Relaxed point defects in InSbSe (Pm)

Each is one defect in a periodic cell, named by the atoms that it adds and removes. Nearby atoms may have rearranged, and its site needn't be the most stable one. Unless it was free, the lattice is the bulk crystal's, which may come from another functional.

One Se vacancy (In16Sb16Se15), relaxed in r2SCAN+rVV10:
47
Lattice="-4.5943 8.1446 -7.2378 -4.5943 -8.1446 -7.2378 -13.5979 0 -0.0118" pbc="T T T"
Sb -15.417 -0.005 -11.75
Sb -8.675 0.001 -11.737
Sb -20.278 -2.041 -11.599
Sb -13.406 -2.038 -11.623
Sb -20.281 2.05 -11.584
Sb -13.402 2.027 -11.617
Se -17.187 -6.068 -8.66
Se -10.419 -6.083 -8.681
Se -10.321 -1.966 -8.667
Se -10.216 1.876 -8.663
Se -17.349 1.958 -8.684
Se -17.16 6.1 -8.689
Se -10.391 6.065 -8.702
Se -17.4 -1.911 -8.592
Se -13.848 0.009 -8.281
Se -13.845 -3.969 -8.196
Se -7.055 -3.944 -8.204
Se -7.052 3.932 -8.19
Se -13.775 3.992 -8.158
In -11.333 -4.005 -7.298
In -11.232 3.944 -7.331
In -18.187 4.073 -7.319
In -4.61 -4.058 -7.244
In -11.42 -0.01 -7.245
In -5.083 0.061 -7.241
In -15.038 -6.064 -7.086
In -8.252 -6.066 -7.132
In -15.2 -1.935 -7.092
In -8.139 -1.756 -7.091
In -7.989 1.604 -7.127
In -15.174 1.976 -7.121
In -15.017 6.083 -7.095
In -8.234 6.061 -7.132
Sb -10.78 -4.053 -4.5
Sb -4.127 -4.099 -4.458
Sb -10.76 4.017 -4.544
Sb -4.131 4.116 -4.511
Sb -10.934 0.032 -4.448
Sb -4.291 0.024 -4.44
Sb -8.806 1.949 -4.378
Sb -15.819 1.996 -4.378
Sb -15.828 -1.959 -4.347
Sb -8.875 -1.945 -4.333
Se -9.214 0.016 -0.974
Se -2.423 0.007 -1.031
In -13.569 -0.004 -0.073
In -6.742 -0.027 -0.058

One Se vacancy (In16Sb16Se15, charge +2), relaxed in r2SCAN+rVV10:
47
Lattice="-4.5943 8.1446 -7.2378 -4.5943 -8.1446 -7.2378 -13.5979 0 -0.0118" pbc="T T T"
Sb -8.808 0.001 -11.843
Sb -20.419 -2.047 -11.66
Sb -15.359 0.01 -11.693
Sb -20.404 2.036 -11.658
Sb -13.216 -1.896 -11.578
Sb -13.363 2.056 -11.636
Se -17.207 -6.125 -8.799
Se -17.219 -2.043 -8.79
Se -17.129 2.02 -8.773
Se -17.189 6.079 -8.812
Se -10.409 -6.123 -8.699
Se -10.445 -1.992 -8.617
Se -10.445 6.03 -8.573
Se -7.072 -4.033 -8.377
Se -7.138 0.095 -8.344
Se -7.116 4.027 -8.32
Se -13.828 -4.052 -8.192
Se -13.766 0.024 -8.132
Se -13.722 4.016 -8.121
In -18.224 -4.099 -7.417
In -18.215 -0.003 -7.441
In -18.18 4.045 -7.432
In -11.35 -4.125 -7.253
In -11.353 -8.115 -7.236
In -8.217 -6.094 -7.165
In -15.125 -6.113 -7.132
In -15.162 -2.037 -7.097
In -8.222 -2.019 -7.137
In -15.111 6.101 -7.146
In -8.212 6.134 -7.121
In -15.111 2.031 -7.01
In -11.54 -0.384 -6.882
In -7.88 2.063 -6.818
In -11.517 4.436 -6.791
Sb -4.269 -4.129 -4.6
Sb -4.343 -0.015 -4.614
Sb -4.273 4.107 -4.603
Sb -10.781 -4.065 -4.47
Sb -8.672 -2.125 -4.358
Sb -15.927 -2.036 -4.387
Sb -15.943 2.012 -4.333
Sb -10.661 -0.076 -4.226
Sb -8.711 2.022 -4.186
Sb -10.591 4.19 -4.133
Se -2.465 -0.004 -1.133
Se -9.217 0.002 -0.992
In -13.609 -0.026 -0.182

One Se vacancy (In16Sb16Se15, charge -2), relaxed in r2SCAN+rVV10:
47
Lattice="-4.5943 8.1446 -7.2378 -4.5943 -8.1446 -7.2378 -13.5979 0 -0.0118" pbc="T T T"
In -15.957 -0.025 -14.451
Sb -15.469 -0.027 -11.663
Sb -8.679 0.01 -11.74
Sb -20.33 -2.081 -11.592
Sb -13.453 -2.05 -11.57
Sb -20.316 2.092 -11.597
Sb -13.509 2.055 -11.549
Se -17.151 -6.115 -8.687
Se -17.398 -1.894 -8.674
Se -17.356 1.887 -8.698
Se -17.114 6.122 -8.705
Se -10.424 -6.124 -8.622
Se -10.138 -1.975 -8.587
Se -10.108 1.958 -8.562
Se -10.427 6.069 -8.608
Se -7.048 -4.2 -8.282
Se -7.011 4.202 -8.325
Se -13.84 -3.95 -8.188
Se -13.721 0.006 -8.209
Se -13.802 3.966 -8.127
In -18.204 -4.047 -7.386
In -18.17 4.038 -7.424
In -11.304 -3.977 -7.292
In -5.482 -0.02 -7.278
In -15.234 -1.903 -7.151
In -11.23 -0.01 -7.2
In -11.271 3.939 -7.235
In -15.028 -6.043 -7.092
In -7.79 -1.878 -7.085
In -15.215 1.917 -7.14
In -7.744 1.875 -7.092
In -15.01 6.069 -7.079
In -8.247 6.101 -7.075
In -8.271 -6.124 -7.046
Sb -4.179 -4.08 -4.565
Sb -4.426 0 -4.561
Sb -4.193 4.092 -4.592
Sb -10.907 -4.042 -4.483
Sb -8.845 -2.092 -4.364
Sb -15.914 -1.919 -4.414
Sb -10.757 0.017 -4.416
Sb -15.925 1.938 -4.413
Sb -8.795 2.08 -4.372
Sb -10.855 4.041 -4.443
Se -2.431 0.004 -0.982
Se -9.212 0.013 -0.937
In -13.558 -0.013 -0.078

One Se vacancy (In16Sb16Se15, charge -1, atomic moments summing to 0.5 μB), relaxed in r2SCAN+rVV10:
47
Lattice="-4.5943 8.1446 -7.2378 -4.5943 -8.1446 -7.2378 -13.5979 0 -0.0118" pbc="T T T"
Sb -15.443 -0.063 -11.713
Sb -8.679 0.003 -11.729
Sb -13.393 -2.054 -11.612
Sb -20.29 -2.047 -11.595
Sb -13.472 2.012 -11.595
Sb -20.304 2.075 -11.581
Se -17.197 -6.062 -8.659
Se -10.446 -6.114 -8.652
Se -17.285 1.992 -8.697
Se -17.127 6.139 -8.697
Se -10.4 6.065 -8.666
Se -10.305 -2.02 -8.633
Se -17.469 -1.854 -8.59
Se -10.12 1.867 -8.628
Se -13.801 0.018 -8.254
Se -7.081 -4.063 -8.227
Se -13.892 -3.955 -8.209
Se -7.023 4.066 -8.249
Se -13.74 4 -8.141
In -18.168 4.095 -7.367
In -11.376 -4.021 -7.283
In -4.648 -4.036 -7.275
In -5.214 0.166 -7.275
In -11.193 3.915 -7.304
In -11.36 8.105 -7.258
In -11.34 -0.035 -7.238
In -8.28 -6.1 -7.104
In -15.058 -6.043 -7.084
In -15.243 -1.902 -7.126
In -8.04 -1.794 -7.091
In -7.807 1.676 -7.148
In -15.148 1.985 -7.116
In -14.998 6.087 -7.091
In -8.227 6.096 -7.121
Sb -10.901 -4.109 -4.48
Sb -4.152 -4.075 -4.486
Sb -4.328 0.029 -4.501
Sb -10.72 3.97 -4.52
Sb -4.146 4.116 -4.548
Sb -15.855 -1.934 -4.378
Sb -10.87 0.016 -4.445
Sb -8.741 1.922 -4.412
Sb -15.848 1.987 -4.387
Sb -8.93 -2.072 -4.331
Se -9.224 0.034 -0.958
Se -2.421 0.015 -1.025
In -13.57 0.009 -0.067

One Se vacancy (In16Sb16Se15, charge +1, atomic moments summing to 0.5 μB), relaxed in r2SCAN+rVV10:
47
Lattice="-4.5943 8.1446 -7.2378 -4.5943 -8.1446 -7.2378 -13.5979 0 -0.0118" pbc="T T T"
In -15.972 -0.042 -14.432
Sb -8.806 0.001 -11.836
Sb -15.346 0.013 -11.66
Sb -20.435 -2.064 -11.623
Sb -13.254 -1.934 -11.576
Sb -20.397 2.029 -11.634
Sb -13.323 2.042 -11.619
Se -17.193 -6.124 -8.782
Se -17.203 -2.001 -8.75
Se -17.197 6.028 -8.753
Se -17.219 2.02 -8.746
Se -10.458 -6.114 -8.61
Se -10.484 -1.932 -8.565
Se -10.478 5.985 -8.549
Se -7.06 -4.045 -8.35
Se -7.204 0.114 -8.332
Se -7.182 4 -8.285
Se -13.845 -4.029 -8.143
Se -13.709 0.064 -8.086
Se -13.715 3.99 -8.118
In -18.193 -4.075 -7.407
In -4.714 0.014 -7.381
In -4.688 4.017 -7.355
In -8.236 -6.098 -7.151
In -11.379 -4.047 -7.194
In -8.244 -2.01 -7.174
In -15.112 -6.115 -7.109
In -15.116 -1.972 -7.063
In -11.241 0.214 -7.131
In -15.146 2.03 -7.065
In -11.254 3.853 -7.109
In -15.089 6.039 -7.101
In -8.25 6.107 -7.135
In -8.549 2.045 -7.036
Sb -4.239 -4.115 -4.584
Sb -4.358 -0.013 -4.567
Sb -4.295 4.095 -4.548
Sb -10.725 -4.048 -4.424
Sb -8.624 -2.109 -4.371
Sb -15.917 -2.008 -4.363
Sb -15.944 2.011 -4.364
Sb -10.459 0.058 -4.324
Sb -10.507 4.048 -4.297
Sb -8.465 2.072 -4.208
Se -2.468 -0.01 -1.101
Se -9.242 -0.032 -0.937
In -13.598 -0.043 -0.178

One Se vacancy (In16Sb16Se15, charge +2), relaxed in HSE06:
47
Lattice="-4.5943 8.1446 -7.2378 -4.5943 -8.1446 -7.2378 -13.5979 0 -0.0118" pbc="T T T"
Sb -8.78 -0.003 -11.861
Sb -20.439 -2.051 -11.68
Sb -15.332 0.009 -11.71
Sb -20.425 2.033 -11.677
Sb -13.375 2.052 -11.664
Sb -13.253 -1.913 -11.602
Se -17.204 -6.12 -8.783
Se -17.214 -2.047 -8.777
Se -17.14 2.02 -8.762
Se -17.193 6.085 -8.793
Se -10.418 -6.12 -8.678
Se -10.453 -2.003 -8.605
Se -10.455 6.037 -8.565
Se -7.067 -4.039 -8.355
Se -7.125 0.081 -8.314
Se -7.108 4.035 -8.298
Se -13.823 -4.06 -8.182
Se -13.769 0.023 -8.094
Se -13.73 4.022 -8.095
In -18.217 -4.097 -7.413
In -18.197 -0.008 -7.436
In -18.172 4.048 -7.429
In -11.352 -8.112 -7.232
In -8.224 -6.095 -7.165
In -11.356 -4.127 -7.245
In -15.125 -6.113 -7.13
In -15.161 -2.053 -7.097
In -8.234 -2.03 -7.138
In -15.119 6.112 -7.142
In -8.226 6.136 -7.122
In -15.128 2.035 -7.009
In -11.536 -0.397 -6.882
In -7.844 2.061 -6.813
In -11.528 4.456 -6.798
Sb -4.231 -4.121 -4.62
Sb -4.309 -0.007 -4.624
Sb -4.24 4.097 -4.624
Sb -10.752 -4.064 -4.488
Sb -8.702 -2.111 -4.382
Sb -15.941 -2.028 -4.416
Sb -15.949 2.013 -4.347
Sb -10.658 -0.072 -4.243
Sb -8.742 2.029 -4.218
Sb -10.602 4.185 -4.166
Se -2.463 -0.006 -1.108
Se -9.214 0.004 -0.971
In -13.604 -0.019 -0.179

One Se vacancy (In16Sb16Se15, charge +1, atomic moments summing to 0.5 μB), relaxed in HSE06:
47
Lattice="-4.5943 8.1446 -7.2378 -4.5943 -8.1446 -7.2378 -13.5979 0 -0.0118" pbc="T T T"
In -15.967 -0.033 -14.426
Sb -8.777 -0.004 -11.856
Sb -15.322 0.012 -11.674
Sb -20.422 2.029 -11.654
Sb -20.458 -2.069 -11.642
Sb -13.279 -1.944 -11.604
Sb -13.348 2.043 -11.643
Se -17.186 -6.121 -8.768
Se -17.205 -2.005 -8.73
Se -17.217 2.02 -8.73
Se -17.202 6.034 -8.731
Se -10.465 -6.113 -8.6
Se -10.493 -1.945 -8.555
Se -10.487 5.997 -8.539
Se -7.063 -4.047 -8.327
Se -7.2 0.108 -8.312
Se -7.181 3.998 -8.269
Se -13.833 -4.035 -8.127
Se -13.718 0.058 -8.057
Se -13.72 3.996 -8.094
In -18.194 -4.078 -7.406
In -4.707 0.015 -7.379
In -4.685 4.015 -7.356
In -11.373 -4.055 -7.185
In -8.254 -2.01 -7.174
In -15.113 -6.111 -7.104
In -8.249 -6.097 -7.149
In -15.118 -1.989 -7.058
In -11.247 0.193 -7.139
In -15.149 2.033 -7.057
In -11.26 3.873 -7.114
In -15.093 6.05 -7.094
In -8.259 6.103 -7.139
In -8.534 2.042 -7.027
Sb -4.206 -4.105 -4.61
Sb -4.329 -0.012 -4.586
Sb -4.271 4.09 -4.573
Sb -10.7 -4.046 -4.437
Sb -8.644 -2.1 -4.392
Sb -15.931 -2.002 -4.382
Sb -10.437 0.064 -4.363
Sb -15.963 2.013 -4.383
Sb -10.489 4.037 -4.33
Sb -8.488 2.071 -4.213
Se -2.469 -0.01 -1.072
Se -9.235 -0.025 -0.912
In -13.594 -0.034 -0.174

One Se vacancy (In16Sb16Se15), relaxed in HSE06:
47
Lattice="-4.5943 8.1446 -7.2378 -4.5943 -8.1446 -7.2378 -13.5979 0 -0.0118" pbc="T T T"
Sb -15.436 0 -11.754
Sb -8.633 0.009 -11.76
Sb -20.307 -2.061 -11.624
Sb -13.466 -2.019 -11.615
Sb -20.261 2.033 -11.647
Sb -13.485 2.047 -11.646
Se -17.223 -6.121 -8.671
Se -10.438 -6.119 -8.657
Se -17.228 -2.015 -8.682
Se -17.23 2.024 -8.678
Se -10.449 -1.916 -8.614
Se -17.192 6.041 -8.646
Se -10.453 5.962 -8.596
Se -13.837 -4.036 -8.207
Se -7.037 -4.039 -8.215
Se -13.725 0.065 -8.192
Se -7.134 0.084 -8.249
Se -13.732 4.006 -8.199
Se -7.096 4.022 -8.221
In -18.171 -4.07 -7.289
In -11.375 -4.032 -7.285
In -4.672 0.015 -7.3
In -4.637 4.026 -7.263
In -11.372 8.084 -7.279
In -11.254 0.246 -7.206
In -11.262 3.802 -7.185
In -15.064 -6.109 -7.126
In -8.274 -6.106 -7.129
In -15.067 -1.971 -7.118
In -8.28 -1.988 -7.114
In -15.093 2.033 -7.114
In -8.599 2.059 -7.141
In -15.029 6.046 -7.101
In -8.276 6.078 -7.11
Sb -4.042 -4.088 -4.511
Sb -10.839 -4.048 -4.521
Sb -4.155 -0.001 -4.527
Sb -4.108 4.08 -4.494
Sb -15.749 -1.987 -4.405
Sb -8.874 -2.02 -4.382
Sb -10.771 0.08 -4.402
Sb -15.778 2.016 -4.401
Sb -10.784 4.038 -4.375
Sb -8.793 2.06 -4.319
Se -9.236 -0.027 -0.979
Se -2.439 -0.017 -0.989
In -13.571 -0.042 -0.061

One Se vacancy (In16Sb16Se15, charge -1, atomic moments summing to 0.5 μB), relaxed in HSE06:
47
Lattice="-4.5943 8.1446 -7.2378 -4.5943 -8.1446 -7.2378 -13.5979 0 -0.0118" pbc="T T T"
In -15.947 -0.015 -14.449
Sb -8.644 -0.014 -11.761
Sb -15.387 -0.001 -11.693
Sb -20.319 -2.084 -11.631
Sb -13.442 -2.048 -11.61
Sb -20.297 2.035 -11.637
Sb -13.437 2.044 -11.611
Se -17.196 -6.127 -8.679
Se -17.249 -2.022 -8.677
Se -17.211 2.027 -8.698
Se -17.166 6.058 -8.659
Se -10.439 -6.106 -8.608
Se -10.442 -2.056 -8.625
Se -10.413 6.14 -8.63
Se -7.164 0.111 -8.255
Se -13.832 -4.036 -8.156
Se -7.039 -4.047 -8.226
Se -13.733 0.015 -8.158
Se -13.691 4.012 -8.184
Se -7.092 4.033 -8.211
In -18.185 -4.087 -7.309
In -4.702 0.031 -7.332
In -11.187 0.163 -7.252
In -11.133 3.914 -7.281
In -4.636 4.036 -7.301
In -11.372 -4.053 -7.215
In -8.767 2.088 -7.207
In -15.063 -6.108 -7.108
In -8.264 -6.095 -7.104
In -15.098 -1.972 -7.095
In -8.286 -1.98 -7.123
In -15.065 2.022 -7.138
In -15.01 6.029 -7.102
In -8.257 6.099 -7.112
Sb -4.194 0.016 -4.554
Sb -10.789 -4.052 -4.462
Sb -4.102 -4.114 -4.522
Sb -4.118 4.062 -4.528
Sb -15.822 -2.003 -4.394
Sb -8.837 -2.01 -4.376
Sb -10.819 -0.002 -4.387
Sb -15.787 2.003 -4.434
Sb -8.882 2.046 -4.36
Sb -10.828 4.078 -4.407
Se -2.413 0.011 -0.983
Se -9.211 -0.022 -0.924
In -13.552 -0.037 -0.068

One Se vacancy (In16Sb16Se15, charge -2), loosely relaxed in HSE06:
47
Lattice="-4.5943 8.1446 -7.2378 -4.5943 -8.1446 -7.2378 -13.5979 0 -0.0118" pbc="T T T"
In -15.943 0.011 -14.399
Sb -8.618 -0.028 -11.746
Sb -20.291 -2.095 -11.627
Sb -13.49 -2.108 -11.606
Sb -15.382 -0.007 -11.644
Sb -20.293 2.039 -11.602
Sb -13.423 2.032 -11.602
Se -17.187 -6.124 -8.653
Se -10.43 -2.145 -8.651
Se -17.268 -2.031 -8.651
Se -17.193 2.041 -8.691
Se -17.14 6.084 -8.663
Se -10.364 6.285 -8.663
Se -10.43 -6.11 -8.581
Se -7.144 0.121 -8.256
Se -7.033 -4.048 -8.204
Se -13.735 -0.019 -8.164
Se -13.689 4.033 -8.225
Se -7.089 4.006 -8.155
Se -13.824 -4.038 -8.135
In -11.062 3.989 -7.431
In -18.192 -4.092 -7.278
In -11.154 0.101 -7.26
In -4.695 0.05 -7.328
In -8.955 2.042 -7.293
In -18.229 4.064 -7.315
In -11.358 -4.065 -7.193
In -15.022 2.022 -7.169
In -15.059 -6.096 -7.082
In -8.255 -6.095 -7.091
In -15.107 -1.972 -7.086
In -8.297 -1.955 -7.131
In -14.989 6.027 -7.104
In -8.243 6.09 -7.101
Sb -4.142 0.049 -4.552
Sb -4.097 -4.11 -4.491
Sb -15.704 2.006 -4.454
Sb -4.07 4.031 -4.528
Sb -10.945 4.102 -4.504
Sb -10.774 -4.063 -4.436
Sb -15.807 -2.009 -4.374
Sb -8.863 -1.986 -4.376
Sb -9.063 2.004 -4.422
Sb -10.956 -0.105 -4.34
Se -2.39 0.016 -0.96
Se -9.199 -0.001 -0.892
In -13.535 -0.038 -0.051
